Relaxed surfaces of SrK3Nb4O12 (Im-3m)

Miller indices refer to the conventional cell with roughly a = 8.0 Å. A slab's termination, or an adsorbate's site, needn't be the most stable one. Unless it was free, the lattice is the bulk crystal's, which may come from another functional.

A (211) slab (12 K, 16 Nb, 48 O and 4 Sr atoms), relaxed in r2SCAN with the first 24 atoms held:
80
Lattice="6.9373 0 0 0 11.3285 0 0 0 28.6887" pbc="T T F"
O 4.625 1.395 12.662
O 4.659 4.269 12.709
O 4.659 7.06 12.709
O 4.625 9.933 12.662
K 0 0 13.515
Nb 3.469 0 13.515
O 0 2.873 13.515
Sr 0 5.664 13.515
Nb 3.469 5.664 13.515
O 0 8.455 13.515
O 2.279 4.269 14.321
O 2.279 7.06 14.321
O 2.312 1.395 14.368
O 2.312 9.933 14.368
O 4.659 5.664 15.126
O 4.591 0 15.174
Nb 1.156 2.832 15.15
K 4.625 2.832 15.15
Nb 1.156 8.496 15.15
K 4.625 8.496 15.15
O 0 4.269 15.932
O 0 7.06 15.932
O 0.034 1.395 15.979
O 0.034 9.933 15.979
O 4.107 2.873 7.272
O 4.106 8.452 7.271
K 6.696 2.861 8.038
K 6.695 8.469 8.038
O 6.748 5.664 8.741
Nb 3.319 2.834 8.844
Nb 3.319 8.496 8.844
O 6.634 11.327 8.833
O 2.284 1.323 9.221
O 2.29 10.012 9.221
O 2.245 4.295 9.283
O 2.241 7.038 9.284
Nb 0.962 0 10.139
O 4.681 2.728 10.145
Nb 0.947 5.664 10.118
O 4.682 8.599 10.145
K 4.542 5.665 10.272
Sr 4.587 0 10.417
O 0.007 1.414 11.105
O 6.933 4.265 11.129
O 6.933 7.064 11.129
O 0.008 9.915 11.105
O 2.406 0 11.81
Nb 5.816 2.838 11.948
O 2.316 5.665 11.922
Nb 5.816 8.491 11.948
K 2.284 2.839 11.954
K 2.284 8.49 11.954
Sr 2.363 0.002 16.626
Nb 5.781 0 16.719
K 2.336 5.665 16.712
Nb 5.745 5.665 16.687
O 2.276 2.766 16.835
O 2.275 8.56 16.836
O 4.607 1.389 17.624
O 4.59 4.299 17.601
O 4.596 7.035 17.6
O 4.597 9.947 17.628
K 0.054 2.814 18.388
K 0.057 8.507 18.386
Nb 3.648 2.819 18.524
O 6.889 5.664 18.476
Nb 3.649 8.509 18.527
O 0.067 11.324 18.453
O 2.42 1.446 19.457
O 2.351 4.212 19.501
O 2.376 7.084 19.498
O 2.406 9.852 19.476
Nb 1.227 5.657 19.838
O 4.783 3.044 19.927
O 4.79 8.291 19.927
Nb 1.31 11.322 19.86
Sr 4.811 5.666 20.035
K 4.836 11.327 20.544
O 0.112 5.664 21.24
O 0.427 0.009 21.385

A (211) slab (12 K, 16 Nb, 48 O and 4 Sr atoms), relaxed in r2SCAN with the first 30 atoms held:
80
Lattice="6.9373 0 0 0 11.3285 0 0 0 27.883" pbc="T T F"
O 2.346 1.395 11.904
O 2.312 4.269 11.856
O 2.312 7.06 11.856
O 2.346 9.933 11.904
Nb 1.156 0 12.709
Sr 4.625 0 12.709
O 4.625 2.791 12.709
Nb 1.156 5.664 12.709
K 4.625 5.664 12.709
O 4.625 8.538 12.709
O 6.904 1.395 13.515
O 6.904 9.933 13.515
O 0 4.269 13.563
O 0 7.06 13.563
O 2.346 0 14.321
K 2.312 2.832 14.344
Nb 5.781 2.832 14.344
K 2.312 8.496 14.344
Nb 5.781 8.496 14.344
O 2.279 5.664 14.368
O 4.625 1.395 15.126
O 4.625 9.933 15.126
O 4.659 4.269 15.174
O 4.659 7.06 15.174
K 0 0 15.979
Nb 3.469 0 15.979
O 0 2.873 15.979
Sr 0 5.664 15.979
Nb 3.469 5.664 15.979
O 0 8.455 15.979
K 4.498 2.828 7.316
K 4.498 8.501 7.316
O 4.416 0 7.947
O 4.35 5.664 8.028
Nb 0.948 2.836 8.189
Nb 0.948 8.493 8.189
O 6.899 4.363 8.334
O 6.899 6.966 8.334
O 6.841 1.349 8.396
O 6.841 9.98 8.396
Nb 5.549 0 9.326
O 2.448 2.957 9.282
O 2.448 8.372 9.282
Nb 5.58 5.664 9.364
K 2.226 0 9.46
Sr 2.304 5.664 9.603
O 4.613 1.41 10.323
O 4.639 4.249 10.311
O 4.639 7.079 10.311
O 4.613 9.919 10.323
O 0.131 5.664 10.94
O 0.023 0 11.063
Nb 3.513 2.823 11.192
K 6.909 2.826 11.225
Nb 3.513 8.506 11.192
K 6.909 8.503 11.225
O 2.416 1.386 16.736
O 2.37 4.264 16.655
O 2.37 7.064 16.655
O 2.416 9.943 16.736
O 4.687 0 17.533
O 4.722 5.664 17.509
K 4.724 2.858 17.841
K 4.724 8.471 17.841
Nb 1.283 2.855 17.884
Nb 1.283 8.474 17.884
O 0.236 4.339 18.394
O 0.236 6.99 18.394
O 0.302 1.336 18.536
O 0.302 9.992 18.536
Nb 5.713 0 19.178
O 2.49 2.782 19.172
Nb 5.707 5.664 19.201
O 2.49 8.547 19.172
Sr 2.53 0 19.318
O 4.828 1.302 20.021
O 4.828 10.026 20.021
O 5.022 4.33 20.149
K 2.529 5.664 20.082
O 5.022 6.999 20.149

A (100) slab (9 K, 12 Nb, 36 O and 3 Sr atoms), relaxed in r2SCAN with the first 20 atoms held:
60
Lattice="8.0105 0 0 0 8.0105 0 0 0 25.6023" pbc="T T F"
O 1.973 0 11.844
O 6.037 0 11.844
O 0 1.973 11.844
Nb 2.003 2.003 11.814
O 4.005 2.032 11.785
Nb 6.008 2.003 11.814
O 2.032 4.005 11.785
O 5.979 4.005 11.785
O 0 6.037 11.844
Nb 2.003 6.008 11.814
O 4.005 5.979 11.785
Nb 6.008 6.008 11.814
Sr 0 0 13.817
K 4.005 0 13.817
O 1.973 1.973 13.817
O 6.037 1.973 13.817
K 0 4.005 13.817
K 4.005 4.005 13.817
O 1.973 6.037 13.817
O 6.037 6.037 13.817
O 2.011 0 7.674
O 6 0 7.674
O 0 2.011 7.674
O 4.005 2.036 7.722
O 2.036 4.005 7.722
O 5.975 4.005 7.722
O 0 6 7.674
O 4.005 5.975 7.722
Nb 1.994 1.994 7.856
Nb 6.017 1.994 7.856
Nb 1.994 6.017 7.856
Nb 6.017 6.017 7.856
O 2.028 2.028 9.723
O 5.983 2.028 9.723
Sr 4.005 4.005 9.749
O 2.028 5.983 9.723
O 5.983 5.983 9.723
K 0 0 9.77
K 4.005 0 9.773
K 0 4.005 9.773
O 1.963 0 15.849
O 6.047 0 15.849
O 0 1.963 15.849
O 4.005 2.031 15.807
O 2.031 4.005 15.807
O 5.979 4.005 15.807
O 0 6.047 15.849
O 4.005 5.979 15.807
Nb 2.002 2.002 15.934
Nb 6.008 2.002 15.934
Nb 2.002 6.008 15.934
Nb 6.008 6.008 15.934
Sr 4.005 4.005 17.603
O 2.122 2.122 17.789
O 5.889 2.122 17.789
O 2.122 5.889 17.789
O 5.889 5.889 17.789
K 0 0 17.936
K 4.005 0 17.92
K 0 4.005 17.92

A (411) slab (18 K, 24 Nb, 72 O and 6 Sr atoms), relaxed in r2SCAN with the first 44 atoms held:
120
Lattice="11.3285 0 0 -5.6643 12.0157 0 0 0 26.9435" pbc="T T F"
O 1.395 2.032 11.556
O 4.269 2.012 11.611
O 7.06 2.012 11.611
O 9.933 2.032 11.556
Nb 2.832 3.338 12.049
Nb 8.496 3.338 12.049
O -2.873 9.346 12.049
K 0 9.346 12.049
O 2.873 9.346 12.049
Sr 5.664 9.346 12.049
O 4.269 4.644 12.541
O 7.06 4.644 12.541
O -1.395 4.663 12.486
O 1.395 4.663 12.486
K 2.832 0 12.993
O 5.664 0.039 13.007
K 8.496 0 12.993
Nb 0 6.008 12.993
Nb 5.664 6.008 12.993
O 5.664 11.977 12.979
O 4.269 7.372 13.444
O 7.06 7.372 13.444
O -1.395 7.353 13.499
O 1.395 7.353 13.499
K 0 2.67 13.937
O 2.873 2.67 13.937
Sr 5.664 2.67 13.937
O 8.455 2.67 13.937
Nb -2.832 8.678 13.937
Nb 2.832 8.678 13.937
O -4.269 10.003 14.375
O -1.395 9.984 14.43
O 1.395 9.984 14.43
O 4.269 10.003 14.375
K 2.832 5.34 14.881
O 5.664 5.301 14.867
K 8.496 5.34 14.881
O 0 5.379 14.895
Nb 0 11.348 14.881
Nb 5.664 11.348 14.881
O 4.269 0.697 15.332
O 7.06 0.697 15.332
O 1.395 0.677 15.387
O 9.933 0.677 15.387
O 2.87 3.733 7.154
O 8.45 3.695 7.168
K 5.653 10.94 8.102
O 1.36 6.156 8.345
O -2.632 10.796 8.321
O 2.646 10.792 8.323
Nb 2.843 5.003 8.362
Nb 8.502 4.958 8.384
O -1.201 5.885 8.535
O 4.408 6.034 8.489
O 7.047 6.151 8.467
Sr 0.005 10.818 8.494
K 8.487 1.434 8.861
K 2.83 1.453 8.852
O 5.657 1.154 9.235
O -0.005 1.46 9.305
Nb 0.021 7.345 9.301
Nb 5.677 7.384 9.313
O -1.36 8.625 9.448
O 1.346 8.69 9.541
O 4.294 8.673 9.547
O 7.019 8.717 9.583
O 8.538 4.037 10.048
O 2.706 4.092 10.032
Nb -2.836 10.127 10.01
Nb 2.838 10.118 10.015
K 5.66 3.887 10.064
Sr -0.021 3.867 10.325
O -4.259 11.316 10.581
O -1.362 11.254 10.648
O 4.3 11.285 10.583
O 1.402 11.295 10.654
Nb 0.002 0.691 11.002
O 0.033 6.592 10.991
O 5.673 6.712 11.034
Nb 5.674 0.699 11.056
K -2.818 6.775 11.182
K 2.83 6.777 11.194
Sr 0.003 7.85 15.638
K 5.664 7.881 15.773
Nb 2.832 1.986 15.933
Nb 8.496 1.988 15.929
O -2.758 8.042 15.924
O 2.761 8.045 15.926
O 4.264 3.344 16.307
O 7.064 3.345 16.305
O -1.412 3.372 16.273
O 1.413 3.373 16.27
O 5.667 10.635 16.834
K -2.813 10.768 16.816
K 2.816 10.77 16.815
Nb 0.001 4.552 16.909
O 0.003 10.467 16.858
Nb 5.664 4.544 16.974
O 4.196 6.027 17.432
O 7.133 6.028 17.428
O -1.414 6.055 17.361
O 1.414 6.057 17.358
Nb -2.83 7.305 17.624
Nb 2.832 7.306 17.625
O 2.675 1.375 17.676
O 8.652 1.375 17.674
Sr -0.003 1.278 17.774
K 5.669 1.221 18.088
O 4.142 8.694 18.419
O 7.191 8.692 18.422
Nb 5.667 9.783 18.511
O 0.003 3.72 18.551
O 5.666 3.884 18.641
O -1.517 8.555 18.561
O 1.522 8.553 18.568
Nb 0.002 9.66 18.582
K 2.831 3.815 18.845
K 8.499 3.815 18.842
O 5.664 11.256 19.521
O -0.001 10.985 19.734

A (310) slab (15 K, 20 Nb, 60 O and 5 Sr atoms), relaxed in r2SCAN with the first 36 atoms held:
100
Lattice="8.0105 0 0 -4.0052 12.6657 0 0 0 28.2257" pbc="T T F"
O 4.005 11.381 12.148
Sr 0 5.066 12.185
K 4.005 5.066 12.185
Nb -2.003 11.399 12.185
O 0 11.418 12.222
Nb 2.003 11.399 12.185
O 2.032 0.624 12.846
O 5.979 0.624 12.846
O -1.973 6.938 12.809
O 1.973 6.938 12.809
O 0 2.57 13.433
Nb 2.003 2.533 13.452
O 4.005 2.496 13.47
Nb 6.008 2.533 13.452
K 0 8.866 13.452
K 4.005 8.866 13.452
O 1.973 4.442 14.058
O 6.037 4.442 14.058
O -1.973 10.794 14.094
O 1.973 10.794 14.094
K 0 0 14.718
Sr 4.005 0 14.718
Nb -2.003 6.333 14.718
O 0 6.314 14.682
Nb 2.003 6.333 14.718
O 4.005 6.351 14.755
O 2.032 1.872 15.343
O 5.979 1.872 15.343
O -2.032 8.223 15.379
O 2.032 8.223 15.379
K 0 3.8 15.985
K 4.005 3.8 15.985
Nb -2.003 10.133 15.985
Nb 2.003 10.133 15.985
O 4.005 10.096 16.003
O 0 10.169 15.967
O -2.021 11.264 7.401
O 4.063 0.111 8.318
O 3.891 12.615 8.329
Nb 2.024 0.036 8.41
K 4.001 6.545 8.387
K 0.013 6.675 8.362
Nb 6.005 0.267 8.557
O 1.936 2.114 8.626
O 6.073 2.096 8.852
O -2.122 8.304 9.099
O 2.136 8.354 9.072
K -0.04 10.116 9.438
O 4.015 3.85 9.549
Nb 1.988 3.741 9.685
O -0.017 3.911 9.657
Sr 4.086 10.108 9.652
Nb 5.981 3.848 9.759
O 1.999 5.682 9.967
O 6.018 5.738 10.099
O -2.031 12.035 10.192
O 1.997 12.015 10.206
Nb 2.026 7.684 10.828
O 0.01 7.546 10.886
Nb -1.998 7.671 10.854
K -0.005 1.269 10.968
K 3.995 1.273 10.966
O 4.007 7.616 10.953
O 1.985 3.168 11.474
O 6.021 3.19 11.509
O 2.028 9.516 11.516
O -2.023 9.553 11.501
O 2.052 5.794 16.582
O 5.955 5.806 16.582
O -1.947 11.987 16.634
O 1.945 11.989 16.645
Sr 4.004 7.332 17.147
K 0.003 7.441 17.125
O 0 1.224 17.242
O 4.002 1.234 17.245
Nb 1.998 1.231 17.345
Nb 6.016 1.23 17.335
O 1.877 3.178 17.79
O 6.125 3.186 17.791
O -2.072 9.453 17.971
O 2.074 9.454 17.978
O 4.001 4.897 18.471
O -0.005 5.147 18.544
Nb 2.029 4.9 18.713
Nb 6.01 4.903 18.715
K 0.004 11.596 18.784
K 3.998 11.422 19.015
O 1.921 0.787 19.146
O 6.089 0.798 19.144
O 2.351 6.88 19.286
O 5.643 6.884 19.288
Sr 0.001 2.5 19.67
Nb -1.844 8.648 19.654
Nb 1.838 8.647 19.658
K 4.014 2.436 20.148
O -0.003 8.872 20.061
O 1.88 4.083 20.296
O 6.13 4.087 20.301
O -2.713 9.615 20.794
O 2.706 9.604 20.806
